Relaxed point defects in BeCd2MgS4 (C2221)

Each is one defect in a periodic cell, named by the atoms that it adds and removes. Nearby atoms may have rearranged, and its site needn't be the most stable one. Unless it was free, the lattice is the bulk crystal's, which may come from another functional.

Cl in place of one S atom (Be6Cd12ClMg6S23, charge -1), relaxed in r2SCAN:
48
Lattice="0 -9.6879 0 -4.6678 -4.844 7.9201 -9.3356 0 -7.9201" pbc="T T T"
Mg -9.427 -3.116 -5.957
Cd -9.294 -6.578 -5.944
S -7.553 -4.693 -5.76
S -4.895 -3.042 -4.124
S -9.802 -11.42 -4.013
Cd -7.717 -9.865 -4.029
Be -11.027 -9.651 -3.963
S -9.589 -8.035 -3.958
S -5.199 -6.512 -4.005
Be -6.33 -4.708 -4.025
S -7.471 -4.808 -2.27
S -12.261 -9.585 -2.241
S -2.82 -9.784 -2.076
Cd -4.773 -8.039 -2.037
Mg -9.169 -6.6 -2.045
Cd -9.385 -3.182 -1.998
Mg -4.621 -1.906 -2
S -6.481 -9.976 -1.805
S -11.116 -5.108 -1.736
S -9.026 -8.205 -0.267
S -13.539 -12.819 -0.058
Be -7.736 -9.842 -0.087
Cd -11.013 -9.698 -0.049
S -4.28 -6.702 0.007
Be -12.294 -4.934 0.022
Be -3.146 -4.904 -0.029
S -4.571 -3.341 -0.037
S -9.118 -11.497 0.056
Cd -1.597 -9.544 0.117
S -13.755 -6.526 0.066
Cd -6.611 -5.344 0.242
S -6.525 -9.729 1.697
Cd -8.634 -6.526 1.687
S -11.059 -4.983 1.737
S -1.856 -4.823 1.695
Mg -9.584 -12.786 2.001
Cd -4.675 -11.543 1.973
Mg -4.81 -7.98 1.954
S -2.926 -9.588 2.248
Cl -7.375 -13.338 2.792
S -5.156 -6.437 3.814
Cd -7.816 -9.771 3.893
Cd -2.972 -5.01 3.961
S -4.664 -12.796 4.189
Be -6.204 -4.575 4.227
Cd -4.84 -7.832 5.887
Mg -4.63 -11.296 6.03
S -6.566 -9.762 6.139

Cl in place of one S atom (Be6Cd12ClMg6S23, atomic moments summing to 0.5 μB), relaxed in r2SCAN:
48
Lattice="0 -9.6879 0 -4.6678 -4.844 7.9201 -9.3356 0 -7.9201" pbc="T T T"
Cd -9.241 -6.561 -5.941
S -7.436 -4.695 -5.853
Mg -9.354 -3.138 -5.937
Be -6.286 -4.802 -4.09
S -9.735 -11.384 -4.04
Be -10.989 -9.647 -3.974
S -5.036 -6.553 -4.036
Cd -7.734 -9.752 -3.937
S -9.616 -7.989 -3.928
S -4.904 -3.139 -3.923
S -7.573 -4.855 -2.485
S -12.191 -9.689 -2.244
S -2.807 -9.692 -2.031
Cd -4.713 -7.926 -1.955
Mg -9.256 -6.548 -2.037
Cd -9.368 -3.116 -2.006
Mg -4.569 -1.736 -1.972
S -6.449 -9.846 -1.762
S -11.147 -4.997 -1.741
S -13.567 -12.822 -0.055
Cd -10.866 -9.649 -0.12
S -8.865 -7.987 -0.139
Cd -6.427 -4.807 -0.12
S -4.27 -3.164 -0.08
S -8.992 -11.424 0.047
Be -7.638 -9.755 -0.012
Be -12.346 -4.886 -0.015
Be -3.032 -4.893 0.014
Cd -1.557 -9.622 0.137
S -13.686 -6.555 0.083
S -4.379 -6.543 0.075
S -6.478 -9.668 1.746
S -11.143 -4.813 1.749
S -1.809 -4.817 1.761
Cd -4.619 -11.464 1.943
Cd -9.53 -6.742 1.868
Mg -9.413 -12.783 1.964
Mg -4.731 -7.939 1.98
S -2.885 -9.556 2.254
Cl -7.687 -4.695 2.67
S -5.091 -6.527 3.923
S -4.945 -12.819 4.04
Cd -7.696 -9.77 3.966
Cd -3.051 -4.91 3.964
Be -6.26 -4.78 4.22
Mg -4.601 -11.407 5.956
Cd -4.752 -7.939 5.963
S -6.482 -9.843 6.19

Cl in place of one S atom (Be12Cd24ClMg12S47, charge +1), relaxed in r2SCAN:
96
Lattice="0 9.6879 7.9201 0 -9.6879 7.9201 14.0035 4.844 0" pbc="T T T"
S 2.866 0.09 1.739
Mg 4.708 1.714 1.967
Cd 9.321 3.076 1.972
S 6.504 0.05 2.203
S 11.168 4.889 2.203
Cd 10.904 -0.023 3.937
Cd 1.623 0.105 3.93
S 4.324 3.139 3.867
S 13.72 3.187 3.89
Be 3.016 4.85 3.946
Cd 6.268 4.854 3.945
S 4.307 -3.13 4.041
Be 7.688 -0.024 3.95
S 8.979 1.689 4.022
Be 12.351 4.85 3.951
S 13.635 6.569 4.026
S 1.825 -4.95 5.726
S 6.497 -0.1 5.707
Cd 13.944 1.6 5.748
S 11.155 4.738 5.7
S 1.835 4.767 5.703
Cd 9.359 -3.125 5.932
Mg 13.999 -1.762 5.946
Cd 4.773 1.779 5.901
Mg 9.314 3.098 5.938
Mg -0.001 3.163 5.914
Cd 0.026 6.609 5.912
Cd 9.296 6.577 5.929
Mg 4.663 7.956 5.933
Mg 4.669 -1.72 5.953
S 7.526 -4.93 6.167
S 12.146 -0.14 6.157
S 2.848 -0.034 6.165
S 7.499 4.747 6.165
S 12.193 9.64 6.165
S 5.011 -3.15 7.848
S 9.668 1.687 7.846
S 0.342 -8 7.857
Cd 3.096 -4.887 7.93
Cd 12.408 -4.874 7.913
Be 6.34 -4.849 7.913
Cd 7.736 -0.037 7.918
Be 10.961 -0.017 7.923
Be 1.911 0.434 7.905
S 0.315 1.726 7.859
Be 6.308 4.837 7.921
Cd 3.073 4.873 7.916
Cd 12.272 5.049 7.908
S 5.019 6.554 7.855
Cd 7.754 9.635 7.921
Be 1.671 9.693 7.911
Be 10.999 9.7 7.913
S 9.665 11.369 7.851
S 5.043 -6.558 7.976
Cl 0.17 -1.852 7.961
S 9.681 -1.728 7.978
S 4.996 3.139 7.98
S 9.735 7.946 7.977
S 0.375 7.984 7.964
S 7.522 -4.769 9.667
S 2.862 0.099 9.669
S 12.151 0.054 9.674
S 7.5 4.911 9.672
S 12.183 9.805 9.672
Mg 9.356 -3.144 9.893
Cd 4.727 -1.758 9.891
Cd 13.984 -1.753 9.881
Mg 4.71 1.745 9.918
Mg 13.96 1.654 9.938
Cd 9.285 3.062 9.889
Mg 9.32 6.547 9.893
Mg 0.018 6.596 9.885
Cd 4.662 7.932 9.907
Cd 13.996 7.999 9.928
S 1.813 -4.766 10.111
S 6.503 0.079 10.13
S 1.83 4.937 10.132
S 11.146 4.884 10.125
S 8.999 -1.726 11.802
S 4.334 3.145 11.828
S 13.703 3.156 11.776
S 8.985 7.953 11.809
S 4.315 -3.133 11.929
Be 7.694 -0.023 11.882
Cd 10.923 -0.01 11.896
Cd 1.608 0.061 11.899
S 8.983 1.688 11.946
Be 3.022 4.846 11.887
Be 12.357 4.829 11.869
Cd 6.27 4.867 11.893
S 13.639 6.553 11.926
S 6.51 -0.121 13.632
S 11.174 4.73 13.619
Cd 4.727 1.731 13.853
Mg 9.336 3.101 13.859
S 2.864 -0.061 14.081

Cl in place of one S atom (Be6Cd12ClMg6S23, charge +1), relaxed in HSE06:
48
Lattice="0 -9.6879 0 -4.6678 -4.844 7.9201 -9.3356 0 -7.9201" pbc="T T T"
Cd -9.259 -6.581 -5.9
Mg -9.379 -3.169 -5.905
S -7.497 -4.72 -5.723
S -9.713 -11.39 -4.044
Be -10.967 -9.66 -3.96
S -5.079 -6.567 -4.037
Be -6.307 -4.816 -3.963
Cd -7.732 -9.72 -3.938
S -9.642 -7.986 -3.884
S -4.957 -3.158 -3.901
S -12.147 -9.741 -2.19
S -2.845 -9.724 -2.216
S -7.491 -4.882 -2.214
Cd -4.76 -7.954 -1.99
Mg -9.265 -6.577 -1.963
Cd -9.314 -3.093 -1.998
Mg -4.623 -1.755 -1.976
S -6.484 -9.848 -1.741
S -11.142 -4.968 -1.741
S -8.916 -8.004 -0.066
S -4.252 -3.174 -0.068
S -13.63 -12.866 -0.041
Cd -10.881 -9.654 0.017
Be -7.67 -9.742 0.006
Cd -1.767 -9.372 0.001
Be -3.012 -4.903 0.004
Cd -6.237 -4.826 -0.004
Be -12.175 -4.652 0.005
S -9.013 -11.417 0.067
Cl -13.733 -6.636 0.051
S -4.331 -6.592 0.068
S -1.81 -4.832 1.741
S -6.491 -9.669 1.758
S -11.142 -4.833 1.76
Mg -9.328 -12.832 1.985
Cd -4.653 -11.46 1.956
Mg -4.725 -7.971 1.992
Cd -9.241 -6.623 1.984
S -2.857 -9.593 2.233
S -7.48 -4.758 2.215
S -5.02 -6.531 3.912
S -4.958 -12.839 4.019
Cd -7.754 -9.782 3.955
Cd -3.043 -4.862 3.955
Be -6.304 -4.81 3.97
Cd -4.747 -8.094 5.775
Mg -4.591 -11.445 5.931
S -6.49 -9.888 6.173

Cl in place of one S atom (Be6Cd12ClMg6S23, atomic moments summing to 0.5 μB), relaxed in HSE06:
48
Lattice="0 -9.6879 0 -4.6678 -4.844 7.9201 -9.3356 0 -7.9201" pbc="T T T"
Cd -9.35 -6.723 -6.001
Mg -9.27 -3.235 -5.882
S -7.501 -4.919 -5.744
S -9.667 -1.697 -4.081
S -5.003 -6.536 -3.992
Be -6.303 -4.863 -4.001
Be -11.037 -9.706 -3.935
Cd -7.748 -9.648 -3.943
S -9.711 -7.991 -3.881
S -5.011 -3.139 -3.949
S -2.926 -9.712 -2.343
S -12.26 -9.698 -2.234
S -7.486 -4.889 -2.249
Mg -9.299 -6.555 -1.988
Cd -9.27 -3.044 -2.011
Mg -4.685 -1.727 -2.024
Cd -4.717 -7.922 -1.938
S -6.503 -9.778 -1.731
S -11.089 -4.869 -1.748
S -13.747 -13.071 -0.093
Cd -1.685 -9.988 -0.115
Cd -10.957 -9.643 -0.096
S -8.972 -7.966 -0.064
S -4.274 -3.144 -0.098
S -9.002 -11.355 0.047
Be -7.691 -9.677 0.012
Be -3.042 -4.9 0.022
Cd -6.239 -4.818 -0.048
Be -12.165 -4.748 0.039
S -4.36 -6.572 0.129
Cl -12.865 -6.849 0.221
S -1.8 -4.814 1.742
S -6.49 -9.628 1.764
S -11.089 -4.653 1.808
Mg -9.252 -12.735 1.992
Cd -4.652 -11.445 1.966
Cd -9.287 -6.536 1.965
Mg -4.655 -8.001 2.054
S -2.817 -9.646 2.17
S -7.459 -4.723 2.156
Be -6.296 -4.815 3.908
S -4.972 -12.827 4.013
Cd -7.731 -9.706 3.972
S -5.019 -6.528 3.951
Cd -3.045 -4.86 3.976
Mg -4.589 -11.451 5.964
S -6.522 -9.886 6.21
Cd -5.344 -7.646 6.181

Cl in place of one S atom (Be6Cd12ClMg6S23, charge -1), loosely relaxed in HSE06:
48
Lattice="0 -9.6879 0 -4.6678 -4.844 7.9201 -9.3356 0 -7.9201" pbc="T T T"
Mg -9.366 -3.137 -6.165
Cd -9.357 -6.748 -6.014
S -7.566 -4.887 -5.763
S -9.629 -1.681 -4.216
Cd -7.748 -9.612 -3.976
S -5.018 -6.486 -4.01
Be -6.342 -4.826 -4.034
S -5.023 -3.102 -3.967
Be -11.042 -9.74 -3.926
S -9.737 -7.984 -3.861
S -2.916 -9.665 -2.292
S -7.502 -4.862 -2.268
S -12.201 -9.848 -2.201
Cd -9.274 -2.981 -2.113
Cd -4.684 -7.894 -1.961
Mg -9.325 -6.522 -1.987
Mg -4.663 -1.683 -2.034
S -6.501 -9.748 -1.762
S -11.07 -4.786 -1.79
S -13.771 -13.155 -0.058
Cd -10.937 -9.657 -0.061
S -8.951 -7.946 -0.066
Cd -6.277 -4.793 -0.057
S -4.301 -3.154 -0.12
S -8.952 -11.354 0.003
Be -7.672 -9.656 -0.012
Be -3.069 -4.948 0.005
Be -12.119 -4.764 0.038
Cd -1.621 -0.576 0.034
S -4.434 -6.574 0.143
Cl -12.427 -6.867 0.255
S -1.84 -4.867 1.729
S -11.045 -14.213 1.816
S -6.498 -9.636 1.758
Cd -9.336 -6.484 1.945
Mg -9.179 -12.675 1.992
Cd -4.628 -11.443 1.967
Mg -4.696 -7.974 2.105
S -2.859 -9.604 2.222
S -7.452 -4.723 2.173
S -4.965 -12.857 3.996
Cd -7.731 -9.666 3.977
Cd -3.086 -4.945 3.968
Be -6.307 -4.848 3.957
S -5.075 -6.591 4.058
Mg -4.589 -11.538 5.992
S -6.541 -9.976 6.196
Cd -5.531 -7.607 6.458
